Relaxed structures: P-421c Pd4Se(001) on Fm-3m NaCl(100)

5 cells of Pd4Se(001) on 9 of NaCl(100), with [120] along [011]; the film is strained by +0.2% and +0.2% in the plane and −0.1% along its normal. The learned potential PET-MAD placed the film on the substrate, for up to three pairs of terminations. DFT then relaxed up to 6 Å on each side of the interface, with the rest of the substrate held and the rest of the film rigid, and the same atoms of each slab alone.

The interface (63 Cl, 63 Na, 100 Pd and 25 Se atoms), relaxed in r2SCAN+rVV10:
251
Lattice="11.7764 0 0 0 11.7764 0 0 0 46.08" pbc="T T F"
Cl 1.966 1.96 6.926
Cl 5.891 1.96 6.926
Cl 9.816 1.96 6.926
Cl 1.966 5.886 6.926
Cl 5.891 5.886 6.926
Cl 9.816 5.886 6.926
Cl 1.966 9.811 6.926
Cl 5.891 9.811 6.926
Cl 9.816 9.811 6.926
Na 0.003 -0.001 7.032
Na 3.929 -0.001 7.032
Na 7.854 -0.001 7.032
Na 0.003 3.925 7.032
Na 3.929 3.925 7.032
Na 7.854 3.925 7.032
Na 0.003 7.85 7.032
Na 3.929 7.85 7.032
Na 7.854 7.85 7.032
Na 1.974 1.968 9.74
Na 5.899 1.968 9.74
Na 9.825 1.968 9.74
Na 1.974 5.893 9.74
Na 5.899 5.893 9.74
Na 9.825 5.893 9.74
Na 1.974 9.819 9.74
Na 5.899 9.819 9.74
Na 9.825 9.819 9.74
Cl 0.003 -0.001 9.771
Cl 3.928 -0.001 9.771
Cl 7.853 -0.001 9.771
Cl 0.003 3.925 9.771
Cl 3.928 3.925 9.771
Cl 7.853 3.925 9.771
Cl 0.003 7.85 9.771
Cl 3.928 7.85 9.771
Cl 7.853 7.85 9.771
Na 0 0 12.538
Na 3.925 0 12.538
Na 7.851 0 12.538
Cl 1.963 1.963 12.538
Cl 5.888 1.963 12.538
Cl 9.814 1.963 12.538
Na 0 3.925 12.538
Na 3.925 3.925 12.538
Na 7.851 3.925 12.538
Cl 1.963 5.888 12.538
Cl 5.888 5.888 12.538
Cl 9.814 5.888 12.538
Na 0 7.851 12.538
Na 3.925 7.851 12.538
Na 7.851 7.851 12.538
Cl 1.963 9.814 12.538
Cl 5.888 9.814 12.538
Cl 9.814 9.814 12.538
Cl 0 0 15.314
Cl 3.925 0 15.314
Cl 7.851 0 15.314
Na 1.963 1.963 15.314
Na 5.888 1.963 15.314
Na 9.814 1.963 15.314
Cl 0 3.925 15.314
Cl 3.925 3.925 15.314
Cl 7.851 3.925 15.314
Na 1.963 5.888 15.314
Na 5.888 5.888 15.314
Na 9.814 5.888 15.314
Cl 0 7.851 15.314
Cl 3.925 7.851 15.314
Cl 7.851 7.851 15.314
Na 1.963 9.814 15.314
Na 5.888 9.814 15.314
Na 9.814 9.814 15.314
Na 0 0 18.09
Na 3.925 0 18.09
Na 7.851 0 18.09
Cl 1.963 1.963 18.09
Cl 5.888 1.963 18.09
Cl 9.814 1.963 18.09
Na 0 3.925 18.09
Na 3.925 3.925 18.09
Na 7.851 3.925 18.09
Cl 1.963 5.888 18.09
Cl 5.888 5.888 18.09
Cl 9.814 5.888 18.09
Na 0 7.851 18.09
Na 3.925 7.851 18.09
Na 7.851 7.851 18.09
Cl 1.963 9.814 18.09
Cl 5.888 9.814 18.09
Cl 9.814 9.814 18.09
Cl 7.857 0.015 20.804
Na 2.007 5.884 20.846
Cl 7.845 7.84 20.799
Na 5.861 9.817 20.833
Na 9.843 9.812 20.832
Cl 3.893 0.019 20.868
Cl 11.773 0.012 20.906
Na 1.916 1.974 20.851
Na 5.899 1.961 20.887
Na 9.818 2.002 20.867
Cl 3.922 3.881 20.899
Cl 7.846 3.928 20.947
Cl 11.774 3.974 20.894
Na 5.875 5.856 20.868
Na 9.796 5.893 20.885
Cl 0.029 7.832 20.875
Cl 3.928 7.846 20.906
Na 1.96 9.812 20.871
Na 7.849 7.95 23.451
Cl 5.878 9.816 23.542
Cl 9.846 9.817 23.542
Na 7.872 11.681 23.462
Cl 1.813 1.964 23.64
Cl 2.095 5.905 23.625
Na 0.101 7.872 23.635
Na 3.821 11.744 23.605
Cl 9.776 2.089 23.657
Na 3.909 3.751 23.702
Na 11.766 4.114 23.682
Cl 5.902 5.781 23.654
Cl 1.959 9.814 23.748
Na 11.621 0.084 23.811
Cl 5.853 1.812 23.763
Cl 9.821 6.042 23.76
Na 4.077 7.795 23.837
Na 7.826 3.929 24.045
Pd 5.28 0.717 26.025
Pd 1.105 2.598 26.014
Pd 2.7 5.311 26.017
Pd 10.276 7.194 26.017
Pd 10.054 2.929 26.103
Pd 5.531 4.985 26.1
Pd 3.22 9.691 26.08
Pd 0.544 9.991 26.096
Pd 7.601 7.649 26.247
Pd 7.939 0.268 26.256
Pd 2.242 0.385 27.035
Pd 10.972 0.395 27.044
Pd 3.889 2.826 27.005
Pd 6.996 2.806 27.049
Pd 8.56 5.109 27.037
Pd 11.676 5.088 27.001
Pd 1.519 7.517 27.032
Pd 4.587 7.516 27.044
Pd 9.261 9.793 26.95
Pd 6.285 9.897 26.952
Se 11.233 8.615 27.747
Se 4.305 11.066 27.741
Se 9.017 1.641 27.889
Se 1.892 3.958 27.857
Se 6.545 6.276 27.896
Pd 5.466 1.239 28.776
Pd 0.671 1.98 28.751
Pd 10.174 3.614 28.772
Pd 5.376 4.306 28.773
Pd 3.102 5.939 28.752
Pd 10.083 6.666 28.771
Pd 7.778 8.321 28.833
Pd 3.049 9.07 28.78
Pd 0.722 10.615 28.788
Pd 7.776 11.367 28.836
Pd 3.04 0.168 29.819
Pd 0.731 7.743 29.82
Pd 10.085 9.58 29.816
Pd 5.462 10.11 29.811
Pd 10.194 0.645 29.87
Pd 7.743 2.544 29.863
Pd 3.099 3 29.854
Pd 0.676 4.914 29.854
Pd 7.809 5.365 29.864
Pd 5.358 7.271 29.873
Se 0.741 0.417 30.7
Se 5.415 2.776 30.727
Se 10.135 5.136 30.73
Se 3.031 7.497 30.7
Se 7.772 9.844 30.751
Pd 7.994 0.352 31.589
Pd 5.203 0.494 31.591
Pd 0.928 2.708 31.589
Pd 9.914 2.849 31.591
Pd 5.638 5.063 31.589
Pd 2.848 5.205 31.591
Pd 10.349 7.418 31.589
Pd 7.558 7.56 31.591
Pd 3.283 9.774 31.589
Pd 0.492 9.915 31.591
Pd 2.28 0.439 32.667
Pd 10.912 0.406 32.667
Pd 3.846 2.761 32.667
Pd 6.99 2.794 32.667
Pd 8.556 5.117 32.667
Pd 11.701 5.15 32.667
Pd 1.49 7.472 32.667
Pd 4.635 7.505 32.667
Pd 6.201 9.827 32.667
Pd 9.346 9.86 32.667
Se 8.952 1.603 33.546
Se 1.886 3.959 33.546
Se 6.596 6.314 33.546
Se 11.307 8.669 33.546
Se 4.241 11.024 33.546
Pd 5.447 1.212 34.422
Pd 0.681 1.991 34.423
Pd 10.158 3.567 34.422
Pd 5.392 4.346 34.423
Pd 3.092 5.922 34.422
Pd 10.102 6.702 34.423
Pd 7.803 8.277 34.422
Pd 3.036 9.057 34.423
Pd 0.737 10.633 34.422
Pd 7.747 11.412 34.423
Pd 3.027 0.183 35.47
Pd 10.166 0.663 35.466
Pd 7.737 2.538 35.47
Pd 3.1 3.019 35.466
Pd 0.671 4.894 35.47
Pd 7.811 5.374 35.466
Pd 5.382 7.249 35.47
Pd 0.745 7.729 35.466
Pd 10.092 9.604 35.47
Pd 5.455 10.085 35.466
Se 0.709 0.428 36.348
Se 5.42 2.783 36.348
Se 10.13 5.138 36.348
Se 3.065 7.494 36.348
Se 7.775 9.849 36.348
Pd 5.206 0.551 37.34
Pd 9.917 2.906 37.34
Pd 2.851 5.262 37.34
Pd 7.561 7.617 37.34
Pd 0.496 9.972 37.34
Pd 8.001 0.297 37.35
Pd 0.935 2.653 37.35
Pd 5.646 5.008 37.35
Pd 10.356 7.363 37.35
Pd 3.29 9.719 37.35
Pd 2.376 0.435 38.178
Pd 10.828 0.416 38.175
Pd 3.762 2.772 38.175
Pd 7.087 2.79 38.178
Pd 0.021 5.145 38.178
Pd 8.473 5.127 38.175
Pd 1.407 7.482 38.175
Pd 4.732 7.5 38.178
Pd 6.117 9.838 38.175
Pd 9.442 9.856 38.178
Se 8.961 1.609 39.196
Se 1.895 3.964 39.196
Se 6.606 6.319 39.196
Se 11.316 8.675 39.196
Se 4.25 11.03 39.196

The strained slab of P-421c Pd4Se(001) alone (100 Pd and 25 Se atoms), relaxed in r2SCAN+rVV10:
125
Lattice="11.7764 0 0 0 11.7764 0 0 0 26.88" pbc="T T F"
Pd 7.936 0.207 6.891
Pd 5.257 0.65 6.895
Pd 0.865 2.558 6.893
Pd 9.963 3.005 6.893
Pd 5.583 4.918 6.891
Pd 2.904 5.363 6.896
Pd 10.285 7.269 6.893
Pd 7.606 7.713 6.893
Pd 3.225 9.626 6.891
Pd 0.547 10.074 6.895
Pd 2.244 0.401 7.773
Pd 10.942 0.455 7.77
Pd 3.882 2.813 7.769
Pd 6.952 2.755 7.772
Pd 11.662 5.11 7.771
Pd 8.588 5.165 7.771
Pd 1.523 7.521 7.77
Pd 4.599 7.468 7.773
Pd 9.304 9.819 7.771
Pd 6.237 9.878 7.769
Se 8.948 1.606 8.557
Se 1.883 3.96 8.552
Se 6.593 6.316 8.559
Se 11.302 8.671 8.552
Se 4.239 11.026 8.554
Pd 5.442 1.24 9.562
Pd 0.676 1.972 9.56
Pd 10.153 3.595 9.562
Pd 5.386 4.328 9.561
Pd 3.086 5.951 9.562
Pd 10.098 6.682 9.561
Pd 7.797 8.305 9.562
Pd 3.03 9.039 9.56
Pd 0.731 10.662 9.562
Pd 7.742 11.394 9.56
Pd 3.016 0.187 10.597
Pd 10.168 0.669 10.597
Pd 7.726 2.543 10.598
Pd 3.102 3.026 10.594
Pd 0.661 4.897 10.596
Pd 7.813 5.38 10.597
Pd 5.37 7.254 10.599
Pd 0.746 7.737 10.595
Pd 10.082 9.608 10.596
Pd 5.457 10.092 10.595
Se 0.703 0.428 11.492
Se 5.412 2.784 11.492
Se 10.125 5.139 11.492
Se 3.057 7.494 11.492
Se 7.769 9.849 11.492
Pd 7.988 0.357 12.351
Pd 5.198 0.499 12.353
Pd 0.922 2.712 12.351
Pd 9.908 2.854 12.353
Pd 5.633 5.068 12.351
Pd 2.842 5.209 12.353
Pd 10.344 7.423 12.351
Pd 7.553 7.565 12.353
Pd 3.278 9.778 12.351
Pd 0.487 9.92 12.353
Pd 2.274 0.444 13.429
Pd 10.906 0.411 13.429
Pd 3.84 2.766 13.429
Pd 6.985 2.799 13.429
Pd 8.551 5.122 13.429
Pd 11.695 5.154 13.429
Pd 1.485 7.477 13.429
Pd 4.63 7.51 13.429
Pd 6.195 9.832 13.429
Pd 9.34 9.865 13.429
Se 8.946 1.608 14.308
Se 1.881 3.963 14.308
Se 6.591 6.319 14.308
Se 11.302 8.674 14.308
Se 4.236 11.029 14.308
Pd 5.442 1.216 15.184
Pd 0.676 1.996 15.184
Pd 10.152 3.572 15.184
Pd 5.386 4.351 15.184
Pd 3.087 5.927 15.184
Pd 10.097 6.707 15.184
Pd 7.797 8.282 15.184
Pd 3.031 9.062 15.184
Pd 0.731 10.637 15.184
Pd 7.742 11.417 15.184
Pd 3.021 0.188 16.232
Pd 10.161 0.668 16.228
Pd 7.732 2.543 16.232
Pd 3.095 3.023 16.228
Pd 0.666 4.899 16.232
Pd 7.805 5.379 16.228
Pd 5.376 7.254 16.232
Pd 0.74 7.734 16.228
Pd 10.087 9.609 16.232
Pd 5.45 10.089 16.228
Se 0.704 0.432 17.11
Se 5.415 2.788 17.11
Se 10.125 5.143 17.11
Se 3.059 7.498 17.11
Se 7.77 9.854 17.11
Pd 7.996 0.302 18.112
Pd 5.201 0.556 18.102
Pd 0.93 2.658 18.112
Pd 9.911 2.911 18.102
Pd 5.64 5.013 18.112
Pd 2.845 5.266 18.102
Pd 10.351 7.368 18.112
Pd 7.556 7.622 18.102
Pd 3.285 9.723 18.112
Pd 0.49 9.977 18.102
Pd 2.371 0.439 18.94
Pd 10.823 0.421 18.937
Pd 3.757 2.776 18.937
Pd 7.082 2.795 18.94
Pd 0.016 5.15 18.94
Pd 8.467 5.132 18.937
Pd 1.401 7.487 18.937
Pd 4.726 7.505 18.94
Pd 6.112 9.842 18.937
Pd 9.437 9.861 18.94
Se 8.955 1.613 19.958
Se 1.889 3.969 19.958
Se 6.6 6.324 19.958
Se 11.311 8.679 19.958
Se 4.245 11.035 19.958

The interface (63 Cl, 63 Na, 100 Pd and 25 Se atoms), relaxed in r2SCAN+rVV10:
251
Lattice="11.7764 0 0 0 11.7764 0 0 0 44.8" pbc="T T F"
Cl 1.966 1.96 6.507
Cl 5.891 1.96 6.507
Cl 9.816 1.96 6.507
Cl 1.966 5.886 6.507
Cl 5.891 5.886 6.507
Cl 9.816 5.886 6.507
Cl 1.966 9.811 6.507
Cl 5.891 9.811 6.507
Cl 9.816 9.811 6.507
Na 0.003 -0.001 6.613
Na 3.929 -0.001 6.613
Na 7.854 -0.001 6.613
Na 0.003 3.925 6.613
Na 3.929 3.925 6.613
Na 7.854 3.925 6.613
Na 0.003 7.85 6.613
Na 3.929 7.85 6.613
Na 7.854 7.85 6.613
Na 1.974 1.968 9.321
Na 5.899 1.968 9.321
Na 9.825 1.968 9.321
Na 1.974 5.893 9.321
Na 5.899 5.893 9.321
Na 9.825 5.893 9.321
Na 1.974 9.819 9.321
Na 5.899 9.819 9.321
Na 9.825 9.819 9.321
Cl 0.003 -0.001 9.352
Cl 3.928 -0.001 9.352
Cl 7.853 -0.001 9.352
Cl 0.003 3.925 9.352
Cl 3.928 3.925 9.352
Cl 7.853 3.925 9.352
Cl 0.003 7.85 9.352
Cl 3.928 7.85 9.352
Cl 7.853 7.85 9.352
Na 0 0 12.119
Na 3.925 0 12.119
Na 7.851 0 12.119
Cl 1.963 1.963 12.119
Cl 5.888 1.963 12.119
Cl 9.814 1.963 12.119
Na 0 3.925 12.119
Na 3.925 3.925 12.119
Na 7.851 3.925 12.119
Cl 1.963 5.888 12.119
Cl 5.888 5.888 12.119
Cl 9.814 5.888 12.119
Na 0 7.851 12.119
Na 3.925 7.851 12.119
Na 7.851 7.851 12.119
Cl 1.963 9.814 12.119
Cl 5.888 9.814 12.119
Cl 9.814 9.814 12.119
Cl 0 0 14.895
Cl 3.925 0 14.895
Cl 7.851 0 14.895
Na 1.963 1.963 14.895
Na 5.888 1.963 14.895
Na 9.814 1.963 14.895
Cl 0 3.925 14.895
Cl 3.925 3.925 14.895
Cl 7.851 3.925 14.895
Na 1.963 5.888 14.895
Na 5.888 5.888 14.895
Na 9.814 5.888 14.895
Cl 0 7.851 14.895
Cl 3.925 7.851 14.895
Cl 7.851 7.851 14.895
Na 1.963 9.814 14.895
Na 5.888 9.814 14.895
Na 9.814 9.814 14.895
Na 0 0 17.671
Na 3.925 0 17.671
Na 7.851 0 17.671
Cl 1.963 1.963 17.671
Cl 5.888 1.963 17.671
Cl 9.814 1.963 17.671
Na 0 3.925 17.671
Na 3.925 3.925 17.671
Na 7.851 3.925 17.671
Cl 1.963 5.888 17.671
Cl 5.888 5.888 17.671
Cl 9.814 5.888 17.671
Na 0 7.851 17.671
Na 3.925 7.851 17.671
Na 7.851 7.851 17.671
Cl 1.963 9.814 17.671
Cl 5.888 9.814 17.671
Cl 9.814 9.814 17.671
Na 5.9 1.966 20.412
Na 9.821 1.973 20.427
Cl 3.905 3.905 20.391
Na 5.89 5.876 20.373
Cl 7.852 7.846 20.395
Na 5.896 9.839 20.443
Na 9.797 9.806 20.419
Cl 11.772 11.762 20.448
Cl 7.851 0.018 20.478
Na 1.952 1.943 20.465
Cl 0.018 3.941 20.482
Cl 7.872 3.913 20.497
Na 1.982 5.93 20.464
Na 9.803 5.866 20.477
Cl 11.744 7.826 20.515
Cl 3.943 7.886 20.464
Na 1.947 9.782 20.463
Cl 3.914 11.77 20.468
Cl 5.913 5.888 23.022
Na 3.999 4.018 23.072
Na 7.756 7.826 23.088
Cl 9.672 9.755 23.147
Cl 5.849 1.967 23.187
Cl 9.899 1.987 23.202
Na 0.15 3.917 23.239
Cl 2.046 5.947 23.242
Na 11.653 11.633 23.194
Na 3.879 11.77 23.244
Na 7.908 0.058 23.346
Cl 1.971 1.902 23.314
Na 3.98 7.89 23.333
Cl 1.911 9.745 23.275
Cl 5.893 9.884 23.292
Na 11.741 7.791 23.41
Na 7.782 3.922 23.503
Cl 9.772 5.845 23.487
Pd 1.395 0.384 25.612
Pd 10.591 1.819 25.671
Pd 5.712 1.981 25.702
Pd 3.204 3.51 25.737
Pd 8.275 9.292 25.688
Pd 5.959 10.938 25.67
Pd 10.428 4.614 25.767
Pd 8.201 6.434 25.764
Pd 3.533 6.223 25.874
Pd 1.131 9.416 25.868
Se 8.158 1.918 26.314
Se 1.025 4.431 26.317
Se 3.554 11.164 26.28
Se 5.873 6.587 26.363
Se 10.58 9.006 26.377
Pd 5.498 4.315 27.21
Pd 1.289 6.698 27.243
Pd 3.405 8.897 27.238
Pd 10.866 11.297 27.196
Pd 6.128 8.798 27.329
Pd 8.083 11.493 27.348
Pd 0.919 2.222 27.422
Pd 8.242 4.125 27.351
Pd 10.364 6.796 27.384
Pd 3.632 1.575 27.451
Pd 6.583 1.889 28.326
Pd 9.782 1.938 28.322
Pd 2.674 4.386 28.35
Pd 1.908 11.221 28.271
Pd 5.085 11.25 28.322
Pd 11.335 4.339 28.39
Pd 7.36 6.594 28.421
Pd 9.016 9.002 28.382
Pd 4.38 6.609 28.471
Pd 0.257 8.995 28.456
Se 11.768 0.737 29.209
Se 4.598 3.078 29.212
Se 9.339 5.427 29.248
Se 2.319 7.812 29.23
Se 7.05 10.166 29.248
Pd 8.195 0.388 30.121
Pd 8.194 3.429 30.122
Pd 5.883 4.97 30.145
Pd 1.108 5.871 30.131
Pd 3.487 9.777 30.101
Pd 10.501 10.611 30.134
Pd 3.465 1.078 30.152
Pd 1.163 2.706 30.156
Pd 10.55 7.39 30.168
Pd 5.814 8.235 30.167
Pd 10.477 1.694 31.197
Pd 5.908 2.127 31.194
Pd 3.412 4.049 31.197
Pd 10.618 4.483 31.194
Pd 8.122 6.404 31.197
Pd 3.553 6.838 31.194
Pd 1.056 8.76 31.197
Pd 8.263 9.193 31.194
Pd 5.767 11.115 31.197
Pd 1.197 11.549 31.194
Se 8.192 1.908 32.074
Se 1.126 4.264 32.074
Se 5.837 6.619 32.074
Se 10.547 8.974 32.074
Se 3.481 11.329 32.074
Pd 3.701 1.838 32.954
Pd 0.91 1.98 32.955
Pd 8.411 4.193 32.954
Pd 5.621 4.335 32.955
Pd 1.345 6.549 32.954
Pd 10.331 6.69 32.955
Pd 6.056 8.904 32.954
Pd 3.266 9.046 32.955
Pd 10.767 11.259 32.954
Pd 7.976 11.401 32.955
Pd 6.607 1.901 33.989
Pd 9.779 1.92 33.991
Pd 2.713 4.275 33.991
Pd 11.318 4.256 33.989
Pd 4.252 6.611 33.989
Pd 7.424 6.631 33.991
Pd 0.358 8.986 33.991
Pd 8.962 8.966 33.989
Pd 1.896 11.322 33.989
Pd 5.068 11.341 33.991
Se 11.726 0.731 34.948
Se 4.66 3.086 34.948
Se 9.371 5.441 34.948
Se 2.305 7.797 34.948
Se 7.016 10.152 34.948
Pd 8.181 0.358 35.738
Pd 3.497 1.105 35.744
Pd 1.115 2.713 35.738
Pd 8.208 3.46 35.744
Pd 5.826 5.068 35.738
Pd 1.142 5.815 35.744
Pd 10.536 7.423 35.738
Pd 5.853 8.17 35.744
Pd 3.47 9.779 35.738
Pd 10.563 10.526 35.744
Pd 10.326 1.755 36.819
Pd 6.064 2.059 36.813
Pd 3.26 4.11 36.819
Pd 10.774 4.414 36.813
Pd 7.971 6.465 36.819
Pd 3.708 6.769 36.813
Pd 0.905 8.82 36.819
Pd 8.419 9.124 36.813
Pd 5.616 11.176 36.819
Pd 1.353 11.48 36.813
Se 8.193 1.909 37.989
Se 1.127 4.264 37.989
Se 5.838 6.619 37.989
Se 10.548 8.974 37.989
Se 3.482 11.33 37.989
Pd 0.91 1.866 38.315
Pd 3.723 1.95 38.323
Pd 5.621 4.221 38.315
Pd 8.434 4.305 38.323
Pd 10.331 6.576 38.315
Pd 1.368 6.66 38.323
Pd 3.265 8.932 38.315
Pd 6.078 9.015 38.323
Pd 7.976 11.287 38.315
Pd 10.789 11.371 38.323

The strained slab of P-421c Pd4Se(001) alone (100 Pd and 25 Se atoms), relaxed in r2SCAN+rVV10:
125
Lattice="11.7764 0 0 0 11.7764 0 0 0 26.88" pbc="T T F"
Se 3.088 10.606 6.96
Se 8.122 2.181 7.281
Pd 3.518 5.781 7.419
Pd 8.173 9.7 7.426
Pd 0.94 11.753 7.387
Se 10.382 8.65 7.499
Pd 5.582 10.842 7.459
Pd 10.437 1.407 7.554
Pd 3.422 3.05 7.615
Pd 10.704 4.074 7.636
Se 1.358 4.375 7.631
Pd 8.164 6.893 7.568
Pd 1.083 9.082 7.641
Pd 5.739 1.712 7.677
Se 5.784 6.534 7.793
Pd 3.402 0.62 8.549
Pd 8.044 0.207 8.736
Pd 8.253 4.103 8.747
Pd 10.506 6.608 8.834
Pd 10.583 10.78 8.822
Pd 1.056 2.173 8.915
Pd 5.553 4.314 8.862
Pd 1.376 6.531 8.893
Pd 3.513 9.265 8.933
Pd 6.157 8.658 8.954
Pd 9.017 8.707 9.904
Pd 9.716 2.146 10.017
Pd 2.671 4.315 9.983
Pd 4.338 6.653 9.963
Pd 1.593 11.048 10.026
Pd 6.675 2.06 10.118
Pd 11.5 4.301 10.133
Pd 7.294 6.417 10.065
Pd 0.158 8.735 10.108
Pd 5.291 11.34 10.074
Se 11.591 0.769 10.663
Se 9.391 5.385 10.73
Se 7.239 10.123 10.721
Se 4.566 3.036 10.81
Se 2.36 7.869 10.757
Pd 3.414 1.017 11.485
Pd 8.229 0.352 11.691
Pd 5.821 8.255 11.739
Pd 3.509 9.805 11.71
Pd 10.505 10.56 11.711
Pd 1.179 2.593 11.756
Pd 8.156 3.565 11.78
Pd 5.787 4.976 11.764
Pd 1.145 5.908 11.754
Pd 10.515 7.29 11.802
Pd 10.467 1.695 12.783
Pd 5.897 2.129 12.78
Pd 3.401 4.051 12.783
Pd 10.608 4.484 12.78
Pd 8.111 6.406 12.783
Pd 3.542 6.839 12.78
Pd 1.046 8.761 12.783
Pd 8.252 9.195 12.78
Pd 5.756 11.116 12.783
Pd 1.187 11.55 12.78
Se 8.181 1.91 13.66
Se 1.115 4.265 13.66
Se 5.826 6.62 13.66
Se 10.537 8.976 13.66
Se 3.471 11.331 13.66
Pd 3.69 1.839 14.539
Pd 0.899 1.981 14.541
Pd 8.401 4.195 14.539
Pd 5.61 4.336 14.541
Pd 1.335 6.55 14.539
Pd 10.321 6.692 14.541
Pd 6.045 8.905 14.539
Pd 3.255 9.047 14.541
Pd 10.756 11.261 14.539
Pd 7.965 11.402 14.541
Pd 6.596 1.902 15.574
Pd 9.768 1.921 15.577
Pd 2.702 4.277 15.577
Pd 11.307 4.257 15.574
Pd 4.241 6.613 15.574
Pd 7.413 6.632 15.577
Pd 0.347 8.987 15.577
Pd 8.951 8.968 15.574
Pd 1.886 11.323 15.574
Pd 5.058 11.343 15.577
Se 11.715 0.732 16.534
Se 4.649 3.088 16.534
Se 9.36 5.443 16.534
Se 2.294 7.798 16.534
Se 7.005 10.153 16.534
Pd 8.17 0.359 17.324
Pd 3.486 1.106 17.329
Pd 1.104 2.714 17.324
Pd 8.197 3.461 17.329
Pd 5.815 5.07 17.324
Pd 1.131 5.816 17.329
Pd 10.525 7.425 17.324
Pd 5.842 8.172 17.329
Pd 3.46 9.78 17.324
Pd 10.552 10.527 17.329
Pd 10.315 1.756 18.405
Pd 6.053 2.06 18.399
Pd 3.25 4.111 18.405
Pd 10.763 4.415 18.399
Pd 7.96 6.467 18.405
Pd 3.697 6.771 18.399
Pd 0.894 8.822 18.405
Pd 8.408 9.126 18.399
Pd 5.605 11.177 18.405
Pd 1.342 11.481 18.399
Se 8.182 1.91 19.575
Se 1.116 4.265 19.575
Se 5.827 6.62 19.575
Se 10.537 8.976 19.575
Se 3.471 11.331 19.575
Pd 0.899 1.867 19.901
Pd 3.712 1.951 19.908
Pd 5.61 4.223 19.901
Pd 8.423 4.306 19.908
Pd 10.32 6.578 19.901
Pd 1.357 6.662 19.908
Pd 3.255 8.933 19.901
Pd 6.068 9.017 19.908
Pd 7.965 11.288 19.901
Pd 10.778 11.372 19.908
